Relaxed crystal structures

Li2CrCl4 (Cmmm), relaxed in PBE:
{"group": "Cmmm", "cell": {"a": 7.135, "b": 11.61, "c": 3.49}, "sites": [["Cr", "2a", 0, 0, 0], ["Li", "4f", 0.25, 0.25, 0.5], ["Cl", "4i", 0, 0.2425, 0], ["Cl", "4h", 0.2316, 0, 0.5]]}

LiCrCl4 (P2/c), relaxed in PBE:
{"group": "P2/c", "cell": {"a": 5.992, "b": 7.2, "c": 6.209, "beta": 100.73}, "sites": [["Cr", "2e", 0, 0.1247, 0.25], ["Li", "2f", 0.5, 0.5541, 0.25], ["Cl", "4g", 0.2155, 0.1071, 0.9667], ["Cl", "4g", 0.2485, 0.3578, 0.4214]]}

LiCrF4 (P2/c), relaxed in PBE:
{"group": "P2/c", "cell": {"a": 4.634, "b": 5.672, "c": 5.096, "beta": 94.35}, "sites": [["Cr", "2e", 0, 0.1466, 0.25], ["Li", "2f", 0.5, 0.6155, 0.25], ["F", "4g", 0.2186, 0.1123, 0.9383], ["F", "4g", 0.2565, 0.3683, 0.4118]]}

Li2Cr3S6 (C2/m), relaxed in PBE:
{"group": "C2/m", "cell": {"a": 5.92, "b": 9.983, "c": 6.155, "beta": 91.09}, "sites": [["Li", "4g", 0, 0.3406, 0], ["Cr", "2c", 0, 0, 0.5], ["Cr", "4h", 0, 0.318, 0.5], ["S", "4i", 0.3399, 0, 0.7069], ["S", "8j", 0.1687, 0.1635, 0.2711]]}
